Relaxed structures from a DFT study of Cl on O's site next to interstitial O in ZrO2 (P21/c)

They can include metastable forms and reference structures, such as a clean host or a free molecule. Learned potentials proposed many of the starting structures, and made any amorphous part.

A periodic cell (ClO96Zr48, charge +1), relaxed in r2SCAN:
145
Lattice="-4.2817 -10.4501 -5.2588 4.2817 -10.4501 5.2588 -11.1779 5.2251 5.2588" pbc="T T T"
Zr -3.421 -10.245 -3.804
O -4.905 -9.096 -2.709
O -4.441 -11.752 -2.502
O -4.49 -6.555 -2.52
O -2.392 -9.203 -2.108
O -2.617 -14.812 -1.781
O -7.782 -9.588 -1.795
O -2.651 -4.366 -1.784
Zr -6.045 -10.659 -1.516
Zr -6.082 -5.415 -1.524
Zr -3.796 -13.269 -1.095
Zr -8.968 -8.055 -1.1
Zr -3.891 -7.929 -1.072
O -2.061 -17.43 -0.82
O -2.008 -12.279 -0.849
O -7.242 -12.214 -0.846
O -2.842 -9.779 -0.82
O -12.4 -6.951 -0.814
O -7.216 -6.996 -0.824
O -2.084 -6.966 -0.697
O -0.255 -19.636 -0.117
O -5.393 -14.418 -0.111
O -0.239 -14.402 -0.094
O -10.552 -9.18 -0.113
O -5.387 -9.187 -0.059
O -0.209 -9.123 -0.113
O -10.55 -3.972 -0.113
O -5.382 -3.952 -0.107
O -0.244 -3.935 -0.104
O -4.956 -11.771 0.122
O -10.064 -6.499 0.118
O -4.929 -6.447 0.088
O -8.235 -8.699 0.841
O -13.361 -3.532 0.776
O -8.228 -3.476 0.841
O -3.095 -13.887 0.865
O -3.104 -3.403 0.852
Zr -1.337 -18.058 1.105
Zr -6.558 -12.904 1.091
Zr -1.343 -12.835 1.103
Zr -11.636 -7.593 1.116
Zr -6.504 -7.638 1.124
Zr -1.053 -7.49 1.122
Zr -11.646 -2.41 1.112
Zr -6.479 -2.403 1.099
Zr -1.337 -2.388 1.107
Zr -4.267 -15.464 1.521
Zr 0.897 -15.448 1.534
Zr -9.413 -10.235 1.527
Zr 0.911 -10.222 1.537
Zr -9.396 -5.019 1.526
Zr -4.208 -4.98 1.533
Zr 0.956 -4.935 1.547
Zr -4.248 0.217 1.533
Zr -4.416 -10.462 1.625
Cl -3.355 -8.251 1.554
O -2.513 -16.523 1.795
O -7.672 -11.319 1.809
O -2.541 -11.227 1.766
O -7.672 -6.102 1.806
O -2.323 -5.878 1.751
O -7.656 -0.849 1.774
O -2.482 -0.828 1.803
O -12.854 -6.089 1.862
O -5.842 -14.349 2.512
O -0.686 -14.323 2.519
O -10.983 -9.092 2.52
O -0.658 -9.059 2.522
O -10.94 -3.894 2.507
O -5.813 -3.879 2.51
O -0.633 -3.823 2.542
O -5.822 1.346 2.515
O -5.899 -9.148 2.561
O -5.352 -17.029 2.739
O -10.492 -11.799 2.743
O -0.227 -11.782 2.734
O -5.36 -6.57 2.743
O -10.509 -1.352 2.74
O -5.342 -1.34 2.734
O -5.405 -11.859 2.762
O -10.504 -6.56 2.761
O -0.094 -6.535 2.75
O -8.661 -14.806 3.425
O -3.551 -14.857 3.476
O -8.693 -9.604 3.478
O 1.643 -9.595 3.464
O -8.64 -4.375 3.456
O -3.519 -4.386 3.476
O -8.664 0.853 3.46
Zr -6.93 -15.895 3.721
Zr -12.059 -10.668 3.74
O -3.671 -9.836 3.689
Zr -6.909 -5.464 3.733
Zr -1.763 -5.425 3.73
Zr -12.088 -0.207 3.734
Zr -6.914 -0.206 3.725
Zr -6.97 -10.665 3.773
Zr -1.811 -10.666 3.762
Zr -12.054 -5.44 3.751
Zr -9.844 -13.293 4.145
Zr -9.785 -2.836 4.118
Zr -4.71 -2.827 4.142
Zr -9.84 2.389 4.144
Zr -4.692 -13.313 4.187
Zr 0.45 -13.258 4.152
Zr -9.847 -8.054 4.167
Zr -4.683 -8.09 4.162
Zr 0.479 -8.059 4.181
O -2.9 -12.304 4.392
O 2.197 -12.201 4.426
O -8.105 -6.986 4.438
O -2.924 -7.02 4.38
O -8.066 -1.762 4.412
O -8.127 -12.202 4.459
O -1.117 -9.186 5.148
O -6.277 -3.971 5.142
O -6.289 -9.194 5.177
O -10.828 -1.196 5.345
O -10.929 -11.719 5.383
O -5.795 -11.735 5.382
O -0.635 -11.702 5.369
O -10.931 -6.459 5.38
O -5.777 -6.515 5.364
O -0.625 -6.498 5.366
O -5.771 -1.267 5.368
O -10.942 3.957 5.351
O -9.098 -8.706 6.098
O -3.976 -8.651 6.125
O 1.214 -8.696 6.094
O -3.98 -3.487 6.067
O -9.103 -3.445 6.096
O -9.084 1.786 6.081
Zr -7.356 -7.632 6.361
Zr -2.213 -7.623 6.357
Zr -7.353 -2.39 6.362
Zr -5.12 -10.238 6.781
Zr -5.143 -5.028 6.778
O -3.38 -6.075 7.039
O -8.571 -11.354 7.109
O -8.542 -6.084 7.057
O -8.508 -0.832 7.058
O -6.714 -9.119 7.789
O -6.71 -3.885 7.77
O -6.22 -6.581 7.991
Zr -7.807 -5.452 8.975

A periodic cell (ClO96Zr48, charge -1), relaxed in r2SCAN:
145
Lattice="-4.2817 -10.4501 -5.2588 4.2817 -10.4501 5.2588 -11.1779 5.2251 5.2588" pbc="T T T"
Zr -3.389 -10.217 -3.71
O -4.981 -9.103 -2.72
O -4.489 -11.808 -2.499
O -4.455 -6.556 -2.534
O -2.583 -4.28 -1.874
O -2.615 -14.805 -1.819
O -7.846 -9.69 -1.814
O -2.661 -9.588 -1.799
Zr -6.072 -10.697 -1.517
Zr -6.063 -5.479 -1.522
Zr -8.941 -8.085 -1.164
Zr -3.831 -13.305 -1.096
Zr -3.846 -8.04 -1.097
O -7.106 -7.221 -1.052
O -2.066 -17.384 -0.808
O -7.239 -12.232 -0.825
O -2.126 -12.196 -0.821
O -12.396 -6.975 -0.829
O -2.085 -6.963 -0.837
O -0.247 -19.611 -0.079
O -5.407 -14.425 -0.111
O -0.22 -14.384 -0.134
O -10.561 -9.186 -0.146
O -5.387 -9.236 -0.077
O -0.222 -9.181 -0.141
O -0.24 -3.968 -0.104
O -10.64 -3.941 -0.136
O -5.329 -3.934 -0.144
O -4.918 -11.75 0.12
O -10.071 -6.476 0.107
O -4.874 -6.546 0.106
O -8.222 -8.785 0.723
O -3.079 -13.938 0.817
O -3.048 -8.732 0.807
O -13.396 -3.463 0.824
O -3.035 -3.535 0.824
Cl -7.322 -5.479 0.903
O -8.46 -3.206 0.88
Zr -1.333 -18.04 1.117
Zr -6.502 -12.855 1.1
Zr -1.305 -12.879 1.077
Zr -6.505 -7.791 1.138
Zr -11.648 -7.626 1.096
Zr -1.321 -7.644 1.088
Zr -6.535 -2.374 1.112
Zr -1.34 -2.408 1.136
Zr -11.693 -2.325 1.081
Zr -4.258 -15.452 1.526
Zr 0.907 -15.39 1.462
Zr -9.433 -10.254 1.507
Zr -4.208 -10.276 1.524
Zr 0.95 -10.287 1.515
Zr -4.26 -5.032 1.523
Zr 0.911 -5.027 1.532
Zr -9.664 -4.893 1.491
Zr -4.25 0.202 1.512
O -2.507 -16.498 1.788
O -7.672 -11.323 1.792
O -2.498 -11.344 1.806
O -12.84 -6.091 1.803
O -2.511 -6.121 1.805
O -2.528 -0.891 1.836
O -7.654 -0.797 1.78
O -5.846 -14.339 2.514
O -0.668 -14.349 2.498
O -5.775 -9.172 2.528
O -10.953 -9.071 2.463
O -0.635 -9.141 2.481
O -0.666 -3.909 2.531
O -11.088 -3.814 2.516
O -5.812 -3.846 2.531
O -5.825 1.348 2.485
O -5.355 -17.023 2.726
O -10.506 -11.804 2.73
O -5.35 -11.806 2.738
O -5.325 -6.567 2.734
O -0.186 -6.589 2.735
O -10.544 -6.478 2.725
O -10.503 -1.322 2.736
O -5.375 -1.347 2.736
O -0.192 -11.816 2.754
O -7.835 -7.254 2.812
O -8.672 -4.356 3.289
O -8.675 -14.809 3.437
O -8.703 -9.665 3.449
O -3.475 -9.589 3.449
O 1.68 -9.535 3.449
O -3.501 -4.374 3.447
O -8.662 0.872 3.449
O -3.527 -14.817 3.475
Zr -6.946 -15.908 3.7
Zr -6.94 -10.66 3.722
Zr -1.746 -10.677 3.72
Zr -12.032 -10.62 3.738
Zr -6.995 -5.55 3.723
Zr -1.775 -5.459 3.721
Zr -12.082 -0.216 3.732
Zr -6.928 -0.213 3.723
Zr -12.127 -5.462 3.769
Zr -9.516 -7.87 4.038
Zr -4.691 -8.065 4.147
Zr -4.714 -2.86 4.145
Zr -9.833 -2.841 4.132
Zr -9.862 -13.283 4.153
Zr -4.697 -13.251 4.15
Zr 0.48 -13.286 4.164
Zr 0.497 -8.05 4.15
Zr -9.843 2.385 4.172
O -8.128 -12.204 4.416
O -2.943 -12.216 4.414
O -2.957 -6.977 4.434
O -8.109 -1.757 4.414
O 2.157 -12.142 4.578
O -8.367 -6.409 4.977
O -1.095 -9.175 5.119
O -6.297 -9.137 5.129
O -6.273 -3.985 5.154
O -5.837 -11.654 5.344
O -10.92 -11.7 5.363
O -0.656 -11.719 5.384
O -10.992 -6.488 5.374
O -5.813 -6.527 5.366
O -0.629 -6.491 5.368
O -10.922 -1.284 5.365
O -5.796 -1.288 5.364
O -10.932 3.952 5.403
O -9.014 -8.702 5.962
O -9.06 -3.545 6.03
O -3.951 -8.697 6.069
O 1.218 -8.698 6.097
O -3.953 -3.494 6.078
O -9.094 1.737 6.079
Zr -2.202 -7.621 6.34
Zr -7.363 -7.556 6.449
Zr -7.362 -2.414 6.354
Zr -5.141 -10.207 6.776
Zr -5.142 -4.999 6.777
O -8.548 -11.276 7.053
O -3.407 -6.105 7.054
O -8.537 -0.88 7.054
O -8.655 -6.259 7.373
O -6.692 -9.093 7.798
O -6.723 -3.891 7.781
O -6.215 -6.547 8.033
Zr -7.807 -5.455 9.072

A periodic cell (ClO96Zr48, charge -2, net moment 1 μB), relaxed in r2SCAN:
145
Lattice="-4.2817 -10.4501 -5.2588 4.2817 -10.4501 5.2588 -11.1779 5.2251 5.2588" pbc="T T T"
Zr -3.385 -10.215 -3.704
O -4.991 -9.101 -2.719
O -4.5 -11.814 -2.501
O -4.452 -6.559 -2.532
O -2.584 -4.283 -1.87
O -2.62 -14.814 -1.815
O -7.85 -9.684 -1.805
O -2.69 -9.617 -1.776
Zr -6.076 -10.694 -1.519
Zr -6.063 -5.481 -1.52
Zr -8.953 -8.07 -1.159
Zr -3.826 -13.301 -1.1
Zr -3.844 -8.047 -1.097
O -7.111 -7.214 -1.05
O -2.065 -17.387 -0.811
O -7.24 -12.232 -0.83
O -2.125 -12.209 -0.823
O -12.416 -6.966 -0.829
O -2.088 -6.97 -0.833
O -0.254 -19.609 -0.079
O -5.406 -14.423 -0.12
O -0.218 -14.388 -0.133
O -10.562 -9.186 -0.148
O -5.392 -9.236 -0.075
O -0.226 -9.185 -0.104
O -0.244 -3.967 -0.106
O -5.333 -3.942 -0.147
O -4.919 -11.749 0.116
O -10.099 -6.469 0.081
O -4.883 -6.545 0.108
O -8.235 -8.763 0.737
O -3.081 -13.934 0.82
O -3.058 -8.719 0.82
O -13.397 -3.478 0.822
O -3.044 -3.527 0.826
O -8.415 -3.183 0.844
Cl -7.371 -5.501 0.934
Zr -1.329 -18.041 1.116
Zr -6.499 -12.855 1.097
Zr -1.303 -12.88 1.072
Zr -6.503 -7.792 1.147
Zr -11.638 -7.615 1.093
Zr -1.324 -7.644 1.095
Zr -11.651 -2.358 1.086
Zr -6.537 -2.369 1.091
Zr -1.343 -2.408 1.133
Zr -4.255 -15.454 1.518
Zr 0.924 -15.396 1.462
Zr -9.436 -10.252 1.508
Zr -4.208 -10.278 1.524
Zr 0.953 -10.288 1.514
Zr -4.27 -5.031 1.522
Zr 0.912 -5.022 1.529
Zr -9.69 -4.82 1.497
Zr -4.255 0.208 1.517
O -2.5 -16.497 1.783
O -7.669 -11.318 1.786
O -2.489 -11.331 1.794
O -12.84 -6.094 1.805
O -2.512 -6.111 1.801
O -2.532 -0.884 1.832
O -7.645 -0.775 1.774
O -0.661 -14.35 2.496
O -5.833 -14.341 2.495
O -5.768 -9.176 2.529
O -10.967 -9.089 2.456
O -0.633 -9.135 2.492
O -0.666 -3.91 2.525
O -5.817 -3.845 2.525
O -5.829 1.358 2.488
O -11.201 -3.824 2.595
O -5.347 -17.018 2.714
O -10.507 -11.809 2.729
O -5.347 -11.804 2.728
O -0.186 -11.815 2.747
O -5.315 -6.56 2.732
O -0.189 -6.59 2.735
O -10.534 -6.511 2.72
O -10.485 -1.309 2.743
O -5.373 -1.342 2.738
O -7.783 -7.304 2.875
O -8.683 -4.315 3.288
O -8.68 -14.808 3.43
O -3.503 -4.37 3.445
O -8.663 0.877 3.448
O -3.521 -14.826 3.468
O -8.719 -9.679 3.451
O -3.474 -9.586 3.451
O 1.677 -9.54 3.455
Zr -6.938 -15.905 3.705
Zr -6.945 -10.668 3.727
Zr -1.738 -10.669 3.715
Zr -12.027 -10.618 3.736
Zr -7.013 -5.54 3.711
Zr -1.776 -5.456 3.716
Zr -12.084 -0.222 3.723
Zr -6.933 -0.213 3.721
Zr -12.105 -5.461 3.764
Zr -9.51 -7.865 4.032
Zr -4.686 -13.253 4.142
Zr -4.699 -8.062 4.144
Zr -4.719 -2.857 4.139
Zr -9.853 -2.834 4.142
Zr -9.852 -13.286 4.161
Zr 0.476 -13.285 4.161
Zr 0.498 -8.048 4.153
Zr -9.845 2.387 4.172
O -8.129 -12.199 4.416
O -2.924 -12.208 4.387
O -2.957 -6.976 4.428
O -8.116 -1.747 4.422
O 2.159 -12.147 4.573
O -8.388 -6.373 4.982
O -6.393 -14.363 5.077
O -1.097 -9.171 5.124
O -6.299 -9.138 5.129
O -6.275 -3.982 5.151
O -5.817 -11.65 5.335
O -10.918 -11.7 5.365
O -0.64 -11.71 5.375
O -10.992 -6.49 5.373
O -5.82 -6.523 5.359
O -0.629 -6.489 5.361
O -10.931 -1.281 5.369
O -5.795 -1.288 5.364
O -10.937 3.955 5.404
O -9.01 -8.695 5.963
O -9.061 -3.538 6.04
O -3.957 -8.684 6.068
O 1.215 -8.693 6.1
O -3.954 -3.49 6.075
O -9.097 1.738 6.079
Zr -2.206 -7.616 6.337
Zr -7.362 -7.549 6.444
Zr -7.363 -2.412 6.354
Zr -5.141 -10.207 6.772
Zr -5.142 -4.996 6.776
O -3.406 -6.1 7.048
O -8.533 -11.274 7.054
O -8.541 -0.882 7.056
O -8.652 -6.261 7.376
O -6.694 -9.086 7.793
O -6.727 -3.893 7.78
O -6.214 -6.544 8.029
Zr -7.803 -5.453 9.073
